Relaxed structures: Pnma BaCO3(101) on P-1 HfZrO4(001) [baddeleyite (001)]

1 cell of BaCO3(101) on 2 of HfZrO4(001), with [010] along [100]; the film is strained by −3.8% and −4.7% in the plane and +6.3% along its normal. The learned potential PET-MAD placed the film on the substrate, for up to three pairs of terminations. DFT then relaxed up to 6 Å on each side of the interface, with the rest of the substrate held and the rest of the film rigid, and the same atoms of each slab alone.

The interface (16 Ba, 16 C, 16 Hf, 112 O and 16 Zr atoms), relaxed in r2SCAN+rVV10:
176
Lattice="5.1182 0 0 0.0249 10.3871 0 0 0 56" pbc="T T F"
O 2.811 3.72 6.725
O 2.823 8.914 6.725
O 5.106 1.075 7.068
O 5.119 6.268 7.068
Zr 1.569 5.01 7.621
Zr 1.582 10.203 7.621
Hf 3.939 2.479 7.903
Hf 3.952 7.673 7.903
O 0.357 3.677 8.384
O 0.369 8.871 8.384
O 2.361 1.356 8.791
O 2.374 6.55 8.791
O 2.75 3.999 9.295
O 2.763 9.192 9.295
O 4.689 1.725 9.832
O 4.702 6.919 9.832
Hf 1.266 2.856 10.207
Hf 1.278 8.049 10.207
Zr 3.507 0.26 10.588
Zr 3.519 5.453 10.588
O 0.067 4.308 10.952
O 0.08 9.502 10.952
O 1.918 1.36 11.548
O 1.931 6.553 11.548
O 2.393 3.861 11.857
O 2.406 9.055 11.857
O 4.216 0.894 12.543
O 4.229 6.088 12.543
Zr 0.838 4.999 12.819
Zr 0.851 10.193 12.819
Hf 3.048 2.41 13.246
Hf 3.06 7.604 13.246
O 4.775 3.48 13.524
O 4.788 8.674 13.524
O 1.483 1.296 14.227
O 1.496 6.489 14.227
O 1.979 3.943 14.443
O 1.992 9.136 14.443
O 3.805 1.758 15.147
O 3.818 6.952 15.147
Hf 0.415 2.828 15.424
Hf 0.427 8.021 15.424
Zr 2.624 0.239 15.852
Zr 2.637 5.433 15.852
O 4.364 4.344 16.127
O 4.377 9.538 16.127
O 1.045 1.368 16.839
O 1.057 6.561 16.839
O 1.555 3.859 17.055
O 1.568 9.053 17.055
O 3.354 0.883 17.767
O 3.366 6.077 17.767
Zr 5.094 4.988 18.042
Zr 5.106 10.182 18.042
Hf 2.185 2.399 18.47
Hf 2.198 7.593 18.47
O 3.913 3.469 18.747
O 3.925 8.663 18.747
O 0.621 1.284 19.451
O 0.633 6.478 19.451
O 1.117 3.932 19.667
O 1.129 9.125 19.667
O 2.943 1.747 20.371
O 2.955 6.941 20.371
Hf 4.67 2.817 20.648
Hf 4.683 8.01 20.648
Zr 1.762 0.228 21.076
Zr 1.774 5.422 21.076
O 3.502 4.333 21.351
O 3.514 9.526 21.351
O 0.194 1.351 22.05
O 0.201 6.546 22.046
O 0.685 3.849 22.326
O 0.691 9.038 22.336
O 2.516 0.891 22.954
O 2.518 6.088 22.965
Zr 4.232 4.987 23.29
Zr 4.223 10.15 23.297
Hf 1.321 2.349 23.693
Hf 1.316 7.545 23.7
O 3.046 3.468 23.964
O 3.031 8.65 24.001
O 4.933 1.222 24.622
O 4.935 6.438 24.625
O 0.293 3.924 25.041
O 0.223 9.104 25.061
O 2.205 1.534 25.537
O 2.201 6.725 25.566
Hf 3.772 2.757 25.823
Hf 3.749 7.99 25.921
Zr 0.953 0.201 26.379
Zr 1.02 5.401 26.381
O 2.52 9.317 26.726
O 2.782 4.165 26.798
O 5.028 1.888 27.144
O 4.826 6.817 27.168
O 4.995 9.742 28.142
O 0.955 5.053 28.61
O 3.223 0.562 28.963
C 4.35 10.342 29.112
Ba 4.372 2.993 29.296
C 1.918 4.606 29.377
O 2.917 5.321 29.665
Ba 4.802 7.355 29.699
O 1.801 3.424 29.889
O 4.876 10.28 30.305
O 2.245 8.077 30.65
Ba 2.191 0.169 31.54
C 2.225 7.216 31.612
O 4.788 3.616 31.905
O 1.1 6.693 31.971
O 3.314 6.853 32.176
C 4.796 2.519 32.581
Ba 2.248 4.304 32.575
O 3.683 1.956 32.891
O 0.791 2.008 32.969
O 1.155 9.356 33.841
O 3.374 9.401 33.872
Ba 4.826 7.16 34.347
C 2.269 8.959 34.353
O 0.821 4.655 34.806
O 3.694 4.657 34.807
Ba 4.81 0.83 35.239
C 4.817 4.239 35.276
O 2.272 8.104 35.314
O 2.252 1.13 36.058
O 4.817 3.419 36.275
O 4.827 6.83 37.021
C 2.249 0.311 37.06
Ba 2.258 3.726 37.099
O 1.15 10.287 37.529
O 3.397 10.281 37.529
C 4.825 5.977 37.983
Ba 2.266 7.781 37.989
O 0.822 5.569 38.481
O 3.706 5.571 38.474
O 1.133 2.418 39.315
O 3.37 2.421 39.316
Ba 4.81 0.21 39.802
C 2.252 2.009 39.808
O 0.829 8.092 40.261
O 3.702 8.094 40.262
Ba 4.818 4.267 40.694
C 4.826 7.676 40.731
O 2.255 1.153 40.77
O 2.26 4.566 41.514
O 4.825 6.855 41.73
C 2.257 3.748 42.515
O 4.835 10.267 42.476
Ba 2.266 7.163 42.554
O 1.133 3.337 42.984
O 3.38 3.331 42.984
Ba 2.25 0.83 43.444
C 4.833 9.414 43.438
O 0.83 9.006 43.936
O 3.715 9.007 43.929
O 1.149 5.944 44.81
O 3.366 5.947 44.817
C 2.256 5.464 45.241
Ba 4.813 3.717 45.252
O 0.799 1.245 45.766
O 3.686 1.253 45.772
O 2.254 4.464 46.06
C 4.801 0.791 46.21
Ba 4.829 7.757 46.215
O 2.271 8.287 47.12
O 4.825 10.29 47.145
C 2.269 7.26 47.932
Ba 2.241 0.359 47.952
O 4.811 3.66 48.043
O 3.383 6.738 48.274
O 1.153 6.777 48.317
Ba 2.249 4.382 48.725
C 4.808 2.621 48.843
O 0.806 2.144 49.233
O 3.689 2.143 49.226

The strained slab of Pnma BaCO3(101) alone (16 Ba, 16 C and 48 O atoms), relaxed in r2SCAN+rVV10:
80
Lattice="5.1182 0 0 0.0249 10.3871 0 0 0 34.56" pbc="T T F"
O 1.112 5.771 6.96
O 3.349 5.771 6.966
Ba 4.788 3.526 7.438
C 2.229 5.294 7.35
O 0.77 1.138 7.876
O 3.656 1.164 7.9
O 2.228 4.25 8.145
Ba 4.794 7.566 8.222
C 4.77 0.651 8.262
O 2.235 8.017 9.033
O 4.793 10.024 9.089
Ba 2.211 0.165 9.969
C 2.234 7.13 9.969
O 4.784 3.447 10.105
O 1.116 6.675 10.413
O 3.352 6.669 10.411
C 4.782 2.452 10.935
Ba 2.225 4.197 10.919
O 0.772 1.978 11.371
O 3.671 1.975 11.362
O 1.119 9.297 12.25
O 3.345 9.3 12.249
Ba 4.79 7.083 12.733
C 2.233 8.882 12.739
O 0.784 4.578 13.191
O 3.657 4.58 13.192
Ba 4.773 0.753 13.625
C 4.781 4.162 13.662
O 2.235 8.027 13.7
O 2.216 1.052 14.444
O 4.78 3.341 14.661
C 2.213 0.234 15.445
O 4.791 6.753 15.407
Ba 2.221 3.649 15.484
O 1.114 10.21 15.915
O 3.36 10.204 15.915
C 4.789 5.9 16.368
Ba 2.23 7.703 16.375
O 0.785 5.492 16.866
O 3.67 5.493 16.86
O 1.097 2.34 17.701
O 3.333 2.343 17.702
Ba 4.773 0.132 18.188
C 2.216 1.931 18.194
O 0.793 8.014 18.647
O 3.665 8.017 18.648
Ba 4.782 4.19 19.08
C 4.789 7.599 19.117
O 2.218 1.076 19.155
O 2.224 4.489 19.899
O 4.789 6.778 20.116
C 2.221 3.671 20.901
Ba 2.23 7.085 20.94
O 4.799 10.19 20.862
O 1.097 3.259 21.37
O 3.344 3.254 21.37
Ba 2.213 0.753 21.83
C 4.797 9.337 21.824
O 0.794 8.929 22.322
O 3.678 8.93 22.315
O 1.112 5.867 23.196
O 3.329 5.869 23.203
Ba 4.777 3.64 23.638
C 2.22 5.387 23.626
O 0.763 1.167 24.152
O 3.649 1.175 24.158
O 2.218 4.386 24.446
C 4.764 0.714 24.596
Ba 4.792 7.68 24.601
O 2.235 8.21 25.506
O 4.789 10.213 25.531
Ba 2.205 0.282 26.338
C 2.233 7.182 26.318
O 4.774 3.583 26.429
O 1.116 6.699 26.703
O 3.346 6.661 26.659
Ba 2.213 4.304 27.111
C 4.772 2.544 27.228
O 0.77 2.067 27.619
O 3.653 2.066 27.611

The interface (16 Ba, 16 C, 16 Hf, 112 O and 16 Zr atoms), relaxed in r2SCAN+rVV10:
176
Lattice="5.1182 0 0 0.0249 10.3871 0 0 0 56" pbc="T T F"
O 3.239 4.133 6.795
O 3.251 9.326 6.795
O 0.469 1.612 7.115
O 0.481 6.806 7.115
Hf 2.005 2.866 7.719
Hf 2.018 8.06 7.719
Zr 4.379 0.219 7.923
Zr 4.391 5.413 7.923
O 0.769 4.178 8.459
O 0.782 9.371 8.459
O 2.803 1.336 8.855
O 2.816 6.529 8.855
O 3.156 3.843 9.377
O 3.169 9.036 9.377
O 5.11 0.973 9.895
O 5.123 6.166 9.895
Zr 1.675 5.004 10.288
Zr 1.688 10.198 10.288
Hf 3.931 2.415 10.671
Hf 3.944 7.608 10.671
O 0.477 3.546 11.035
O 0.489 8.74 11.035
O 2.356 1.329 11.621
O 2.368 6.522 11.621
O 2.816 3.974 11.938
O 2.829 9.168 11.938
O 4.668 1.769 12.609
O 4.68 6.963 12.609
Hf 1.277 2.839 12.887
Hf 1.289 8.033 12.887
Zr 3.487 0.25 13.315
Zr 3.499 5.444 13.315
O 0.108 4.355 13.59
O 0.121 9.549 13.59
O 1.907 1.379 14.302
O 1.92 6.573 14.302
O 2.418 3.871 14.518
O 2.43 9.064 14.518
O 4.216 0.894 15.23
O 4.229 6.088 15.23
Zr 0.838 4.999 15.505
Zr 0.851 10.193 15.505
Hf 3.048 2.41 15.933
Hf 3.06 7.604 15.933
O 4.775 3.48 16.21
O 4.788 8.674 16.21
O 1.483 1.296 16.914
O 1.496 6.489 16.914
O 1.979 3.943 17.13
O 1.992 9.136 17.13
O 3.805 1.758 17.833
O 3.818 6.952 17.833
Hf 0.415 2.828 18.11
Hf 0.427 8.021 18.11
Zr 2.624 0.239 18.538
Zr 2.637 5.433 18.538
O 4.364 4.344 18.814
O 4.377 9.538 18.814
O 1.045 1.368 19.526
O 1.057 6.561 19.526
O 1.555 3.859 19.742
O 1.568 9.053 19.742
O 3.354 0.883 20.454
O 3.366 6.077 20.454
Zr 5.094 4.988 20.729
Zr 5.106 10.182 20.729
Hf 2.185 2.399 21.157
Hf 2.198 7.593 21.157
O 3.913 3.469 21.434
O 3.925 8.663 21.434
O 0.628 1.278 22.129
O 0.65 6.467 22.121
O 1.116 3.919 22.406
O 1.119 9.127 22.39
O 2.966 1.705 23.03
O 2.987 6.894 23.006
Hf 4.661 8.024 23.345
Hf 4.66 2.796 23.369
Zr 1.813 5.42 23.748
Zr 1.75 0.248 23.785
O 3.511 4.302 24.081
O 3.429 9.452 24.125
O 0.235 1.359 24.726
O 0.286 6.559 24.685
O 0.613 9.046 25.033
O 0.715 3.845 25.128
O 2.667 1.089 25.64
O 2.741 6.301 25.582
Zr 4.222 4.986 26.028
Zr 4.192 10.159 26.053
Hf 1.355 7.518 26.279
Hf 1.432 2.401 26.428
O 3.109 3.59 26.823
O 2.648 9.024 26.854
O 0.48 5.912 27.234
O 0.251 0.878 27.269
O 5.024 8.4 27.705
O 0.969 3.182 28.468
O 3.343 7.159 28.612
C 4.149 8.115 28.67
Ba 1.602 9.905 29.041
O 2.6 1.851 29.225
C 1.657 2.686 29.435
Ba 1.277 5.643 29.665
O 4.2 8.911 29.691
O 1.392 3.074 30.645
O 3.841 5.077 30.663
Ba 3.977 2.627 31.557
C 3.867 6.006 31.553
O 1.465 9.694 31.727
O 5.004 6.432 31.992
O 2.773 6.537 31.968
C 1.435 0.325 32.519
Ba 4.012 8.925 32.48
O 0.318 0.817 32.917
O 2.544 0.814 32.941
O 5.09 3.843 33.811
O 2.868 3.861 33.782
C 3.977 4.272 34.289
Ba 1.419 6.071 34.283
O 0.307 8.576 34.742
O 2.552 8.574 34.743
Ba 1.411 2.014 35.176
C 1.428 8.992 35.212
O 3.974 5.128 35.251
O 3.969 1.715 35.995
O 1.429 9.813 36.212
C 3.972 2.533 36.996
O 1.419 6.401 36.958
Ba 3.988 9.505 37.035
O 5.096 2.944 37.465
O 2.849 2.95 37.466
Ba 3.979 5.451 37.925
C 1.421 7.254 37.919
O 0.306 7.662 38.417
O 2.539 7.661 38.41
O 2.851 0.424 39.253
O 5.088 0.426 39.251
C 3.969 0.836 39.745
Ba 1.411 2.635 39.739
O 0.298 5.139 40.197
O 2.544 5.137 40.198
Ba 1.428 8.964 40.631
O 3.966 1.691 40.706
C 1.42 5.555 40.667
O 3.985 8.665 41.45
O 1.421 6.376 41.667
O 1.41 2.964 42.413
Ba 3.98 6.069 42.49
C 3.989 9.484 42.451
O 2.866 9.9 42.921
O 5.112 9.895 42.92
Ba 3.971 2.014 43.38
C 1.412 3.817 43.374
O 0.297 4.225 43.872
O 2.531 4.224 43.865
O 5.097 7.287 44.746
O 2.88 7.285 44.753
C 3.99 7.767 45.177
Ba 1.433 9.514 45.188
O 0.303 1.6 45.702
O 2.535 1.592 45.708
O 3.992 8.768 45.996
C 1.42 2.053 46.146
Ba 1.417 5.474 46.152
O 1.421 2.942 47.081
O 3.974 4.945 47.057
Ba 3.979 2.485 47.888
C 3.976 5.972 47.868
O 1.435 9.572 47.979
O 2.863 6.494 48.21
O 5.093 6.455 48.254
Ba 3.997 8.85 48.662
C 1.412 0.223 48.779
O 0.296 0.7 49.17
O 2.532 0.701 49.162
